Relaxed surfaces of Zr2Sn (Pnma)

Miller indices refer to the conventional cell with roughly a = 6.0 Å, b = 4.8 Å, c = 9.2 Å. A slab's termination, or an adsorbate's site, needn't be the most stable one. Unless it was free, the lattice is the bulk crystal's, which may come from another functional.

A (210) slab (16 Sn and 32 Zr atoms), relaxed in r2SCAN:
48
Lattice="9.224 0 0 0 11.3957 0 0 0 23.1427" pbc="T T F"
Sn 3.421 5.499 7.201
Sn 1.191 11.196 7.201
Zr 2.738 2.544 7.731
Zr 0.486 5.188 7.745
Zr 1.874 8.242 7.731
Zr 4.126 10.886 7.745
Sn 5.775 2.014 7.772
Sn 8.061 7.712 7.772
Zr 8.828 2.189 7.953
Zr 6.36 4.981 7.967
Zr 5.008 7.886 7.953
Zr 7.475 10.679 7.967
Zr 1.914 0.679 10.143
Sn 1.175 3.633 10.125
Zr 4.236 3.592 10.144
Zr 2.698 6.377 10.143
Zr 0.376 9.29 10.144
Sn 3.437 9.331 10.125
Zr 5.055 0.576 10.426
Zr 7.296 3.44 10.364
Zr 8.781 6.274 10.426
Zr 6.54 9.138 10.364
Sn 8.074 0.528 10.564
Sn 5.762 6.226 10.564
Sn 3.462 2.013 12.579
Sn 1.15 7.711 12.579
Zr 0.443 1.965 12.716
Zr 4.169 7.663 12.716
Zr 1.928 4.799 12.778
Zr 2.684 10.496 12.778
Zr 6.526 1.862 13
Zr 4.988 4.647 12.999
Sn 8.049 4.606 13.018
Zr 7.31 7.56 13
Sn 5.787 10.304 13.018
Zr 8.848 10.345 12.999
Zr 4.216 0.353 15.19
Zr 2.864 3.258 15.176
Zr 0.396 6.05 15.19
Zr 1.748 8.956 15.176
Sn 1.163 0.527 15.37
Zr 8.738 3.051 15.397
Zr 6.486 5.694 15.412
Sn 3.449 6.225 15.37
Zr 5.098 8.749 15.397
Zr 7.35 11.392 15.412
Sn 5.803 2.74 15.942
Sn 8.033 8.438 15.942

A (010) slab (12 Sn and 24 Zr atoms), relaxed in r2SCAN:
36
Lattice="5.9978 0 0 0 9.224 0 0 0 27.112" pbc="T T F"
Zr 2.071 0.321 7.467
Sn 5.012 1.217 7.491
Sn 2.013 3.395 7.491
Zr 5.07 4.291 7.467
Zr 2.214 6.409 7.637
Zr 5.213 7.427 7.637
Zr 0.687 1.823 9.908
Zr 3.686 2.789 9.908
Zr 0.885 4.972 9.918
Sn 4.01 5.81 9.941
Sn 1.011 8.026 9.941
Zr 3.884 8.864 9.918
Sn 4.968 1.226 12.335
Sn 1.969 3.386 12.335
Zr 2.102 0.342 12.36
Zr 5.101 4.27 12.36
Zr 2.337 6.444 12.353
Zr 5.336 7.392 12.353
Zr 0.662 1.832 14.759
Zr 3.661 2.78 14.759
Zr 0.897 4.954 14.753
Sn 4.029 5.838 14.778
Sn 1.03 7.998 14.778
Zr 3.896 8.882 14.753
Zr 2.114 0.36 17.194
Sn 4.986 1.198 17.171
Sn 1.988 3.414 17.171
Zr 5.113 4.252 17.194
Zr 2.312 6.435 17.204
Zr 5.311 7.401 17.204
Zr 0.785 1.797 19.475
Zr 3.784 2.815 19.475
Zr 0.928 4.933 19.645
Sn 3.985 5.829 19.621
Sn 0.986 8.007 19.621
Zr 3.926 8.903 19.645

A (013) slab (16 Sn and 32 Zr atoms), relaxed in r2SCAN:
48
Lattice="5.9978 0 0 0 17.2143 0 0 0 23.6247" pbc="T T F"
Sn 1.893 1.961 7.47
Sn 1.106 10.568 7.47
Zr 1.055 4.905 7.712
Zr 1.944 13.512 7.712
Zr 2.476 7.773 7.823
Zr 0.523 16.38 7.823
Sn 4.111 5.312 7.998
Sn 4.886 13.919 7.998
Zr 5.01 2.446 8.248
Zr 3.987 11.053 8.248
Zr 5.485 8.182 8.333
Zr 3.512 16.789 8.333
Zr 2.413 3.684 10.139
Zr 0.586 12.291 10.139
Zr 0.93 0.816 10.221
Sn 1.058 6.502 10.234
Zr 2.069 9.424 10.221
Sn 1.941 15.11 10.234
Zr 3.919 6.945 10.763
Zr 5.078 15.552 10.763
Sn 4.06 1.241 10.865
Zr 5.404 4.091 10.854
Sn 4.937 9.848 10.865
Zr 3.592 12.698 10.854
Sn 1.061 2.424 12.759
Zr 0.593 8.181 12.771
Sn 1.938 11.031 12.759
Zr 2.406 16.788 12.771
Zr 2.079 5.327 12.862
Zr 0.92 13.934 12.862
Zr 3.929 2.848 13.404
Sn 4.94 5.769 13.391
Zr 5.068 11.455 13.404
Sn 4.057 14.377 13.391
Zr 3.585 8.588 13.486
Zr 5.412 17.195 13.486
Zr 0.513 4.09 15.292
Zr 2.486 12.697 15.292
Zr 2.011 1.219 15.377
Zr 0.988 9.826 15.377
Sn 1.887 6.96 15.626
Sn 1.112 15.567 15.626
Zr 3.522 4.499 15.802
Zr 5.475 13.106 15.802
Zr 4.942 7.367 15.913
Zr 4.054 15.974 15.913
Sn 4.892 1.704 16.155
Sn 4.105 10.311 16.155

A (101) slab (12 Sn and 24 Zr atoms), relaxed in r2SCAN:
36
Lattice="4.8448 0 0 0 11.0025 0 0 0 29.6884" pbc="T T F"
Sn 1.211 9.158 7.551
Zr 3.634 0.142 7.917
Sn 1.211 1.882 8.641
Zr 3.634 3.733 8.866
Zr 1.211 6.364 8.916
Zr 3.634 8.486 9.236
Zr 1.211 10.197 10.373
Zr 3.634 1.269 10.726
Zr 1.211 4.063 10.82
Sn 3.634 5.938 10.773
Zr 1.211 7.386 11.865
Sn 3.634 9.421 12.107
Sn 1.211 1.579 12.532
Zr 3.634 3.611 12.791
Sn 1.211 5.047 13.878
Zr 3.634 6.93 13.885
Zr 1.211 9.823 13.86
Zr 3.634 0.846 14.273
Zr 1.211 2.423 15.415
Zr 3.634 4.449 15.828
Zr 1.211 7.342 15.804
Sn 3.634 9.225 15.81
Zr 1.211 10.662 16.898
Sn 3.634 1.69 17.156
Sn 1.211 4.852 17.581
Zr 3.634 6.886 17.823
Sn 1.211 8.334 18.915
Zr 3.634 10.209 18.869
Zr 1.211 2 18.962
Zr 3.634 4.075 19.315
Zr 1.211 5.786 20.453
Zr 3.634 7.909 20.773
Zr 1.211 10.539 20.822
Sn 3.634 1.388 21.047
Zr 1.211 3.128 21.771
Sn 3.634 5.114 22.138

A (100) slab (8 Sn and 16 Zr atoms), relaxed in r2SCAN:
24
Lattice="4.8448 0 0 0 9.224 0 0 0 25.6714" pbc="T T F"
Zr 1.211 6.322 7.658
Sn 1.211 3.34 7.765
Zr 1.211 0.365 8.14
Sn 3.634 7.981 8.406
Zr 3.634 4.999 8.928
Zr 3.634 1.931 9.328
Zr 1.211 7.362 10.441
Zr 1.211 4.278 10.68
Sn 1.211 1.236 10.997
Sn 3.634 5.867 11.777
Zr 3.634 8.892 11.842
Zr 3.634 2.835 12.239
Zr 1.211 6.389 13.432
Zr 1.211 0.332 13.83
Sn 1.211 3.357 13.894
Sn 3.634 7.988 14.674
Zr 3.634 4.946 14.991
Zr 3.634 1.862 15.231
Zr 1.211 7.293 16.343
Zr 1.211 4.225 16.743
Sn 1.211 1.243 17.265
Zr 3.634 8.859 17.531
Sn 3.634 5.884 17.906
Zr 3.634 2.902 18.014

A (011) slab (12 Sn and 24 Zr atoms), relaxed in r2SCAN:
36
Lattice="5.9978 0 0 0 10.4189 0 0 0 26.8717" pbc="T T F"
Sn 0.94 0.547 7.557
Sn 2.059 5.756 7.557
Zr 3.917 1.329 7.937
Zr 5.079 6.538 7.937
Zr 0.644 3.322 8.826
Zr 2.355 8.531 8.826
Zr 3.664 4.078 9.447
Zr 5.332 9.287 9.447
Zr 2.163 0.876 10.392
Zr 0.836 6.085 10.392
Sn 5.035 1.64 10.774
Sn 3.961 6.85 10.774
Sn 1.903 3.557 11.788
Sn 1.096 8.767 11.788
Zr 5.062 4.348 12.214
Zr 3.935 9.557 12.214
Zr 0.661 1.041 13.252
Zr 2.338 6.25 13.252
Zr 3.66 1.916 13.62
Zr 5.337 7.125 13.62
Zr 0.936 3.818 14.658
Zr 2.063 9.028 14.658
Sn 4.095 4.609 15.084
Sn 4.902 9.818 15.084
Sn 2.036 1.317 16.098
Sn 0.963 6.526 16.098
Zr 5.161 2.081 16.48
Zr 3.835 7.29 16.48
Zr 2.333 4.088 17.425
Zr 0.665 9.298 17.425
Zr 5.354 4.844 18.046
Zr 3.643 10.054 18.046
Zr 0.919 1.628 18.935
Zr 2.08 6.837 18.935
Sn 3.939 2.41 19.315
Sn 5.058 7.619 19.315

A (103) slab (16 Sn and 32 Zr atoms), relaxed in r2SCAN:
48
Lattice="4.8448 0 0 0 20.2199 0 0 0 24.6945" pbc="T T F"
Sn 3.634 2.881 7.528
Zr 3.634 16.44 7.707
Zr 3.634 9.504 7.905
Sn 3.634 19.347 8.011
Zr 3.634 6.055 8.071
Zr 1.211 0.971 8.335
Sn 1.211 14.836 8.285
Zr 1.211 7.752 8.518
Zr 3.634 12.945 8.466
Zr 1.211 4.054 8.745
Sn 1.211 10.98 8.761
Zr 1.211 17.764 9.086
Zr 3.634 1.424 10.233
Sn 3.634 7.936 10.371
Zr 3.634 15.199 10.458
Sn 3.634 4.413 10.675
Zr 3.634 11.201 10.779
Zr 1.211 13.147 10.945
Zr 3.634 18.246 11.001
Zr 1.211 6.12 11.136
Sn 1.211 20.043 11.213
Zr 1.211 9.276 11.512
Zr 1.211 2.773 11.585
Sn 1.211 16.39 11.801
Sn 3.634 13.375 12.894
Zr 3.634 6.773 13.11
Zr 3.634 0.269 13.183
Sn 3.634 9.722 13.481
Zr 3.634 3.426 13.559
Zr 1.211 11.519 13.694
Zr 3.634 16.618 13.749
Zr 1.211 18.564 13.916
Sn 1.211 5.132 14.02
Zr 1.211 14.566 14.237
Sn 1.211 1.609 14.324
Zr 1.211 8.122 14.462
Zr 3.634 12.001 15.609
Zr 3.634 5.491 15.95
Sn 3.634 18.785 15.933
Zr 3.634 1.793 16.176
Zr 1.211 16.82 16.229
Zr 3.634 8.574 16.359
Sn 3.634 14.929 16.41
Zr 1.211 3.49 16.624
Sn 1.211 10.418 16.684
Zr 1.211 0.042 16.789
Zr 1.211 13.325 16.988
Sn 1.211 6.665 17.166

A (012) slab (16 Sn and 32 Zr atoms), relaxed in r2SCAN:
48
Lattice="5.9978 0 0 0 13.378 0 0 0 28.4809" pbc="T T F"
Sn 2.024 10.193 7.553
Zr 0.559 7.629 8.219
Zr 5.042 10.763 8.218
Zr 2.005 4.643 8.741
Zr 3.585 8.051 8.925
Sn 1.093 1.743 9.074
Sn 4.96 5.232 9.051
Zr 4.008 2.417 9.701
Zr 2.423 12.382 9.653
Zr 0.859 9.614 10.412
Zr 5.402 12.976 10.435
Sn 1.868 6.719 10.901
Sn 3.996 10.206 11.007
Zr 0.638 3.912 11.351
Zr 5.03 7.319 11.503
Zr 2.143 1.123 11.954
Zr 3.626 4.536 11.997
Sn 1.088 11.677 12.541
Sn 4.979 1.746 12.579
Zr 2.339 8.805 13.106
Zr 3.937 12.287 13.158
Zr 0.894 6.043 13.683
Zr 5.345 9.477 13.767
Sn 1.965 3.236 14.166
Sn 4.032 6.633 14.315
Zr 0.653 0.392 14.714
Zr 5.104 3.826 14.798
Zr 2.061 10.96 15.323
Zr 3.659 1.064 15.375
Sn 1.019 8.122 15.902
Sn 4.91 11.57 15.94
Zr 2.372 5.333 16.484
Zr 3.855 8.746 16.527
Zr 0.968 2.55 16.978
Zr 5.36 5.956 17.13
Sn 2.002 13.041 17.474
Sn 4.129 3.15 17.58
Zr 0.596 10.271 18.046
Zr 5.139 0.255 18.069
Zr 1.99 7.452 18.779
Zr 3.575 10.864 18.828
Sn 1.038 4.637 19.43
Sn 4.905 8.126 19.407
Zr 2.413 1.817 19.555
Zr 3.993 5.225 19.74
Zr 5.439 2.24 20.262
Zr 0.956 12.484 20.263
Sn 3.973 13.054 20.928
